Relaxed surfaces of PtCa7Mg16F48 (Cm)

Miller indices refer to the conventional cell with roughly a = 14.0 Å, b = 15.2 Å, c = 9.9 Å, beta = 117.9°. A slab's termination, or an adsorbate's site, needn't be the most stable one. Unless it was free, the lattice is the bulk crystal's, which may come from another functional.

A (20-1) slab (14 Ca, 96 F, 32 Mg and 2 Pt atoms), relaxed in r2SCAN with the first 64 atoms held:
144
Lattice="11.9048 0 0 2.0385 11.729 0 0 0 27.4988" pbc="T T F"
F 11.711 4.887 11.132
F 9.234 7.768 11.134
F 6.82 10.702 11.132
F 2.251 1.894 11.22
Mg 10.6 6.439 11.491
Mg 8.159 9.341 11.491
Pt 13.084 11.006 11.452
Mg 3.607 0.516 11.586
F 9.615 0.679 11.576
Mg 1.125 3.465 11.586
F 2.315 9.356 11.576
F 7.217 3.605 11.845
F 4.787 6.493 11.845
Ca 9.483 3.041 12.106
Ca 4.62 8.822 12.106
Ca 6.995 5.884 12.158
F 9.244 5.322 12.32
F 6.826 8.196 12.32
Mg 5.839 2.424 12.535
F 11.586 2.614 12.461
Mg 3.388 5.337 12.535
Mg 12.832 8.18 12.54
F 4.559 10.967 12.461
Mg 10.256 11.242 12.54
F 11.864 9.98 12.72
F 7.258 1.122 12.883
F 4.792 4.031 12.899
F 2.349 6.959 12.883
F 4.442 1.194 13.218
F 1.937 4.172 13.218
F 11.324 7.102 13.195
F 8.936 9.941 13.195
F 9.059 2.653 14.281
F 4.165 8.471 14.281
F 13.543 11.392 14.325
F 6.605 5.556 14.404
F 13.19 8.622 14.488
F 10.753 11.519 14.488
F 6.267 2.765 14.574
F 3.797 5.701 14.574
Mg 7.64 1.418 14.938
Mg 5.133 4.318 14.899
Mg 2.705 7.284 14.938
Mg 12.191 10.255 15.019
F 1.778 1.496 15.188
F 11.148 4.469 15.177
F 8.724 7.338 15.245
F 6.312 10.219 15.177
Ca 3.951 0.799 15.354
Ca 1.463 3.756 15.354
Ca 10.975 6.745 15.418
Ca 8.524 9.658 15.418
F 3.738 3.145 15.5
F 6.256 0.236 15.599
F 1.304 6.123 15.599
F 10.779 9.067 15.597
Mg 0.407 0.342 15.89
Mg 9.835 3.274 15.959
Mg 4.909 9.129 15.959
Mg 7.371 6.2 16.076
F 11.282 1.981 16.268
F 3.884 10.776 16.268
F 8.696 4.817 16.372
F 6.235 7.743 16.372
F 10.369 3.779 7.533
F 7.878 6.627 7.542
F 5.499 9.569 7.533
F 0.993 0.835 7.71
F 9.947 0.871 7.803
F 2.562 9.65 7.803
F 7.336 3.677 7.867
F 4.878 6.599 7.867
Mg 9.05 2.596 8.237
Mg 4.107 8.472 8.237
Mg 13.534 11.384 8.154
Mg 6.548 5.508 8.298
F 10.147 8.536 8.32
F 3.277 2.756 8.426
F 12.7 5.611 8.351
F 7.703 11.551 8.351
F 12.074 10.156 8.575
Ca 12.384 7.905 8.677
Ca 9.909 10.848 8.677
Ca 5.549 2.154 8.772
Ca 3.072 5.099 8.772
F 7.686 1.37 8.964
F 2.666 7.337 8.964
F 5.201 4.375 9.13
Mg 11.257 4.444 9.096
Mg 8.754 7.364 9.074
Mg 6.306 10.33 9.096
Mg 1.883 1.584 9.205
F 10.255 6.126 9.46
F 7.791 9.054 9.46
F 3.2 0.193 9.558
F 0.739 3.12 9.558
F 9.762 3.283 9.908
F 4.907 9.056 9.908
F 0.191 0.16 10.022
F 7.339 6.173 9.952
F 12.062 7.695 10.84
F 9.646 10.566 10.84
F 5.099 1.771 10.864
F 2.618 4.721 10.864
F 8.434 1.963 16.624
F 3.378 7.973 16.624
F 5.763 4.848 16.743
F 12.901 10.852 16.701
F 3.737 0.603 17.566
F 1.234 3.578 17.566
F 10.643 6.493 17.588
F 8.219 9.375 17.588
F 0.845 0.711 17.942
F 10.345 3.65 17.921
F 5.367 9.568 17.921
F 7.789 6.552 18.041
Pt 4.715 3.966 18.22
F 5.846 2.326 18.32
F 3.293 5.361 18.32
Mg 11.692 2.306 18.353
Mg 4.274 11.124 18.353
Mg 9.183 5.195 18.484
Mg 6.69 8.158 18.484
F 12.778 8.299 18.451
F 10.364 11.168 18.451
Ca 8.081 1.701 18.78
Ca 3.059 7.671 18.78
Ca 12.495 10.51 18.803
F 10.298 1.097 19.103
F 2.844 9.958 19.103
Mg 4.533 1.056 19.24
F 8.073 3.81 19.224
Mg 1.817 4.285 19.24
Mg 11.4 7.15 19.245
F 5.136 7.302 19.224
Mg 8.997 10.007 19.245
F 3.586 3.017 19.564
F 6.189 0.144 19.67
F 1.202 6.073 19.67
F 10.64 8.95 19.723
F 3.101 0.077 19.943
F 0.607 3.042 19.943
F 10.133 5.96 19.978
F 7.607 8.963 19.978

A (11-1) slab (14 Ca, 96 F, 32 Mg and 2 Pt atoms), relaxed in r2SCAN with the first 72 atoms held:
144
Lattice="10.384 0 0 -4.0722 11.1866 0 0 0 31.667" pbc="T T F"
F 8.988 2.524 11.839
F -2.335 9.848 11.83
F 5.833 6.001 11.894
Ca -1.048 7.896 12.149
Mg 2.446 0.404 12.211
Mg -0.56 4.313 12.25
F 0.31 6.028 12.516
F 2.428 10.103 12.592
F 3.104 2.21 12.714
F 3.324 7.312 12.916
F -0.021 10.753 12.937
F 6.173 3.562 13.045
Mg 7.033 5.293 13.242
Mg 3.964 9.15 13.192
Ca 7.491 1.694 13.326
F 4.914 10.972 13.315
F 0.605 3.525 13.619
F -2.586 7.122 13.636
F 1.385 0.712 13.929
F 8.645 4.456 13.928
F 0.449 8.271 13.968
Ca 1.752 6.368 14.269
Mg 1.187 10.03 14.298
Mg 2.188 2.691 14.364
Pt 6.5 10.341 14.37
F 5.991 0.664 14.648
F 3.037 4.44 14.556
F 5.396 8.641 14.571
F 6.061 5.767 14.886
F 2.87 9.133 14.902
F 8.731 2.081 15.07
Mg -0.589 3.624 15.326
Mg 6.917 7.483 15.317
F -2.527 9.312 15.432
F 3.426 1.933 15.649
F 0.242 5.484 15.673
F 1.046 2.776 16.018
F 3.274 6.713 16.009
F 0.312 10.449 15.998
Mg 5.087 1.127 16.313
Ca 4.561 4.783 16.29
Mg 3.971 8.47 16.417
F 5.855 2.899 16.505
F -2.273 6.897 16.68
F 4.731 10.185 16.707
F 5.665 7.556 16.912
F -1.48 4.188 16.972
Mg -0.68 5.966 17.333
F 1.603 0.244 17.412
Mg 2.256 2.019 17.372
Ca -1.229 9.644 17.453
F 6.351 0.496 17.678
F 3.052 3.898 17.695
F 0.098 7.716 17.655
F 3.965 1.238 18.032
F 6.083 5.092 18.022
F 3.025 8.886 18.059
Ca 7.412 3.122 18.236
Mg 3.894 10.739 18.305
Mg 6.84 6.841 18.365
F 8.735 1.292 18.599
F 0.528 5.292 18.711
F -2.765 8.634 18.749
F 1.392 2.568 19.038
F -1.925 5.969 19.038
F 0.256 9.931 19.189
Mg 5.161 0.49 19.367
Mg 2.13 4.381 19.355
Ca 1.512 7.995 19.462
F 5.908 2.33 19.747
F 2.883 6.144 19.66
F 5.109 10.086 19.714
F 6.484 1.759 7.657
F 2.473 8.65 7.666
F 3.399 5.879 7.926
Mg 4.004 7.625 8.296
F 4.98 9.32 8.303
Mg 7.055 3.371 8.45
F 7.603 5.169 8.356
Ca 7.778 0.084 8.482
F 0.92 2.371 8.636
F -2.39 10.726 8.809
F 8.55 2.362 8.967
F 0.787 6.649 9.113
Ca 1.957 4.743 9.212
Mg 2.317 1.24 9.314
Mg 1.411 8.421 9.265
F 3.362 2.868 9.481
F 5.427 6.935 9.511
F 2.027 10.392 9.579
F 9.366 0.205 10.023
F 6.132 4.019 9.984
F 3.064 7.802 10.045
Mg 7.02 5.882 10.085
Ca 6.609 9.5 10.061
Mg -0.37 2.103 10.192
F -2.498 7.606 10.343
F 3.629 0.486 10.569
F 0.338 3.938 10.593
F 0.406 8.968 10.823
F 1.218 1.271 10.985
F 3.393 5.16 10.972
Mg 4.26 6.89 11.257
Mg 1.15 10.789 11.269
Ca 4.621 3.229 11.406
F 6.006 1.357 11.5
F 8.235 5.26 11.526
F 5.048 8.714 11.623
F 5.786 7.308 19.949
F 8.968 3.472 19.957
F 2.693 10.799 20.052
Ca -0.11 1.496 20.222
Mg -0.705 5.209 20.375
Mg 6.642 9.111 20.366
F 3.386 3.613 20.645
F -2.847 10.842 20.642
F 0.022 6.988 20.932
F 4.251 0.873 21.017
F 0.928 4.378 21.044
F 2.994 8.366 21.211
Mg 4.883 2.675 21.424
F 5.803 4.557 21.541
Mg 3.856 10.076 21.466
F 8.736 0.772 21.629
Ca 4.312 6.515 21.602
F -2.564 8.202 21.589
F 5.495 9.199 22.036
F 1.153 1.976 22.128
F -1.745 5.451 22.072
Mg 2.203 3.601 22.291
Ca 2.573 0.129 22.422
Mg -0.909 7.752 22.433
F -0.235 9.492 22.467
Pt 7.42 3.952 22.557
F 2.896 5.271 22.775
F 6.315 2.295 22.876
F 3.603 2.431 22.941
Mg 7.942 1.242 23.244
F 5.621 6.969 23.322
F 3.255 10.688 23.252
Mg 6.833 8.41 23.353
F 8.786 2.941 23.628
F -2.96 10.203 23.667
F -1.922 7.583 23.999

A (100) slab (14 Ca, 96 F, 32 Mg and 2 Pt atoms), relaxed in r2SCAN with the first 64 atoms held:
144
Lattice="9.9604 0 0 0 15.3269 0 0 0 26.326" pbc="T T F"
Mg 1.959 1.927 10.739
Mg 1.959 13.4 10.739
Mg 6.863 0 10.766
Mg 6.927 3.833 10.773
Mg 1.934 5.767 10.846
Mg 7.027 7.663 10.755
Mg 1.934 9.56 10.846
Mg 6.927 11.494 10.773
F 1.6 0 10.905
F 6.545 1.919 10.915
F 6.456 5.77 10.95
F 6.456 9.557 10.95
F 6.545 13.408 10.915
F 1.581 3.864 11.008
F 1.553 7.663 10.978
F 1.581 11.462 11.008
F 0.14 1.911 11.758
F 0.14 13.415 11.758
F 5.177 0 11.931
Mg 9.807 0 11.891
F 0.181 5.746 11.939
F 0.181 9.581 11.939
Mg 4.758 1.904 12.039
F 5.176 3.813 11.953
Mg 9.73 3.826 11.978
Mg 4.722 5.662 11.999
Mg 9.689 7.663 12.034
Mg 4.722 9.665 11.999
F 5.176 11.514 11.953
Mg 9.73 11.501 11.978
Mg 4.758 13.423 12.039
F 5.151 7.663 12.151
F 7.938 0 12.438
F 7.86 3.801 12.534
F 7.851 7.663 12.466
F 7.86 11.526 12.534
F 2.878 1.904 12.59
F 2.896 5.755 12.623
F 2.896 9.572 12.623
F 2.878 13.423 12.59
F 0.579 0 13.703
F 5.62 1.887 13.779
F 0.539 3.757 13.758
F 0.565 7.663 13.767
F 0.539 11.57 13.758
F 5.62 13.44 13.779
F 5.402 5.67 13.942
F 5.402 9.657 13.942
Pt 5.459 7.663 14.165
Ca 6.784 0 14.431
Ca 1.68 1.903 14.487
Ca 6.803 3.777 14.519
Ca 1.569 5.731 14.471
Ca 1.569 9.595 14.471
Ca 6.803 11.55 14.519
Ca 1.68 13.424 14.487
F 7.891 1.878 15.236
F 2.764 3.817 15.244
F 8.023 5.458 15.166
F 8.023 9.869 15.166
F 2.764 11.51 15.244
F 7.891 13.449 15.236
F 2.788 0 15.269
F 2.656 7.663 15.279
F 4.119 0 7.323
F 4.048 3.887 7.409
F 9.249 5.761 7.383
F 9.249 9.566 7.383
F 4.048 11.44 7.409
F 4.014 7.663 7.503
F 8.881 1.967 7.857
F 8.881 13.36 7.857
Pt 8.942 0 7.993
Ca 4.733 1.928 8.249
Ca 0.071 7.663 8.237
Ca 4.733 13.399 8.249
Ca 4.855 5.752 8.3
Ca 4.855 9.574 8.3
Ca 0.105 3.927 8.361
Ca 0.105 11.4 8.361
F 1.487 2.286 8.913
F 1.487 13.041 8.913
F 6.042 0 9.024
F 6.078 3.852 9.035
F 1.29 5.787 9.033
F 6.135 7.663 9.037
F 1.29 9.54 9.033
F 6.078 11.475 9.035
F 8.743 0 9.967
F 8.873 7.663 10.123
F 8.807 3.944 10.186
F 8.807 11.383 10.186
F 3.861 1.902 10.262
F 3.814 5.795 10.259
F 3.814 9.532 10.259
F 3.861 13.425 10.262
F 5.407 7.663 16.152
F 5.47 0 16.281
F 5.44 3.787 16.3
F 5.44 11.54 16.3
F 0.482 1.896 16.362
F 0.511 5.733 16.378
F 0.511 9.594 16.378
F 0.482 13.431 16.362
Mg 3.62 0 17.043
Mg 3.595 3.834 17.041
Mg 8.597 5.73 16.982
Mg 8.597 9.597 16.982
Mg 3.595 11.493 17.041
F 8.14 0 17.137
F 3.156 1.917 17.123
Mg 8.61 1.901 17.102
F 3.135 5.747 17.144
Mg 3.504 7.663 17.053
F 8.185 7.663 17.06
F 3.135 9.58 17.144
F 3.156 13.41 17.123
Mg 8.61 13.425 17.102
F 8.147 3.791 17.188
F 8.147 11.536 17.188
Mg 6.421 7.663 17.896
Mg 6.354 0 18.03
Mg 6.353 3.825 18.032
F 6.78 5.751 18.021
F 6.78 9.576 18.021
Mg 6.353 11.502 18.032
Mg 1.4 1.906 18.089
Mg 1.357 5.734 18.115
Mg 1.357 9.593 18.115
Mg 1.4 13.42 18.089
F 1.857 0 18.192
F 6.796 1.903 18.162
F 1.831 3.823 18.203
F 1.822 7.663 18.242
F 1.831 11.504 18.203
F 6.796 13.424 18.162
F 4.682 7.663 18.563
F 4.617 0 18.698
F 4.612 3.847 18.701
F 9.547 5.741 18.71
F 9.547 9.586 18.71
F 4.612 11.48 18.701
F 9.617 1.882 18.759
F 9.617 13.445 18.759

A (010) slab (14 Ca, 96 F, 32 Mg and 2 Pt atoms), relaxed in r2SCAN with the first 71 atoms held:
144
Lattice="9.9604 0 0 -3.4032 12.3853 0 0 0 28.4923" pbc="T T F"
F 8.68 0.554 11.325
Mg 8.001 2.498 11.318
Ca 4.847 0.026 11.387
F 6.175 1.874 11.41
F 3.46 2.558 11.402
F -0.226 3.547 11.426
Mg 5.213 3.651 11.423
F 4.488 5.453 11.441
Ca 8.237 6.203 11.416
F 2.216 6.911 11.432
F -0.525 8.1 11.415
Mg 1.355 8.651 11.415
F 6.697 8.932 11.407
F 3.142 9.774 11.4
Mg -1.444 9.951 11.392
F 0.454 10.417 11.373
F 7.091 4.234 11.464
Pt 8.737 0.332 13.319
F 3.844 0.73 13.319
F 1.17 2.031 13.319
F 8.43 2.345 13.319
Mg 3.007 2.463 13.319
F 4.832 3.519 13.319
Mg 0.346 3.741 13.319
F 2.187 4.354 13.319
F -0.615 5.42 13.319
Ca 3.381 6.258 13.319
F 7.136 6.987 13.319
F 4.534 8.252 13.319
F 1.774 8.759 13.319
Mg 6.404 8.798 13.319
F -1.803 9.784 13.319
Mg 3.46 9.923 13.319
F 5.347 10.704 13.319
F 2.532 11.603 13.319
F 6.175 1.874 15.228
F 3.46 2.558 15.236
F -0.226 3.547 15.212
Mg 5.213 3.651 15.215
F 7.091 4.234 15.173
F 4.488 5.453 15.197
Ca 8.237 6.203 15.222
F 2.216 6.911 15.206
F -0.525 8.1 15.223
Mg 1.355 8.651 15.222
F 6.697 8.932 15.23
F 3.142 9.774 15.238
Mg -1.444 9.951 15.246
Ca 4.847 0.026 15.251
F 8.68 0.554 15.312
Mg 8.001 2.498 15.32
F 0.454 10.417 15.265
F -2.062 11.716 15.525
F 4.86 3.488 17.118
Mg 0.245 3.724 17.149
F 2.113 4.304 17.066
F -0.64 5.446 17.136
Ca 3.4 6.171 17.096
F 7.096 6.931 17.076
F 4.457 8.156 17.12
F 1.773 8.737 17.132
Mg 6.327 8.712 17.144
F 3.817 0.739 17.225
F 1.178 1.963 17.181
Mg 3.048 2.519 17.157
F 8.455 2.544 17.169
F -1.822 9.681 17.183
Mg 3.524 9.916 17.152
F 5.392 10.497 17.235
F 2.639 11.638 17.165
Ca -3.282 12.363 17.205
F 6.996 4.269 7.24
F 6.224 1.865 7.338
F -0.369 7.982 7.271
F 0.347 10.411 7.306
F 8.846 0.922 7.538
F 3.631 2.446 7.521
F 7.031 8.311 7.533
F -2.267 11.305 7.5
Mg 8.076 2.607 7.563
Mg 5.17 3.598 7.632
F -0.439 3.947 7.558
Mg 1.44 8.742 7.633
Mg -1.463 9.64 7.587
F 2.87 10.127 7.58
F 2.237 7.072 7.686
F 4.557 5.35 7.766
Ca 8.197 6.184 7.834
Ca 1.686 12.269 7.808
Ca -3.297 12.33 9.165
F 1.126 1.983 9.33
F 5.449 10.417 9.299
F 3.809 0.635 9.447
Mg 3.037 2.453 9.417
Mg 0.245 3.763 9.436
Ca 3.342 6.191 9.422
F 4.449 8.154 9.449
Mg 6.349 8.627 9.447
F 8.344 2.749 9.463
F 4.923 3.38 9.525
F 2.143 4.257 9.476
F 1.706 8.933 9.516
F -1.721 9.408 9.463
Mg 3.552 9.938 9.478
F -0.531 5.566 9.595
F 6.996 6.768 9.627
F 2.798 11.761 9.624
F -2.072 11.655 10.878
F 4.527 5.483 18.863
F -1.958 11.703 18.858
F 3.342 2.763 19.035
F 1.979 6.772 19.017
Mg 1.364 8.711 19.02
Ca 4.835 0.062 19.143
F 6.168 1.883 19.094
F -0.045 3.496 19.058
Mg 5.236 3.731 19.145
F 7.145 4.22 19.111
F -0.488 8.103 19.131
F 6.687 8.948 19.066
F 3.204 9.601 19.065
Mg -1.409 9.854 19.075
F 0.472 10.413 19.116
F 9.14 0.769 19.177
Mg 8.061 2.427 19.167
Ca 8.129 6.245 19.162
Ca 0.658 0.026 20.738
F 3.114 0.673 20.699
F -0.469 5.514 20.845
Mg 3.047 2.586 20.901
Mg 0.074 3.741 20.941
F 7.198 7.223 20.936
Mg 3.708 10.085 20.859
F 2.574 11.542 20.854
F 4.732 3.378 21.034
Pt 2.132 6.486 20.982
F 1.976 8.46 20.967
Mg 6.427 8.915 20.986
F -1.968 10.136 20.986
F 5.519 10.845 20.977
F 8.515 2.631 21.056
F 2.068 4.489 21.067
F 1.2 2.213 21.479
F 4.638 8.601 21.595
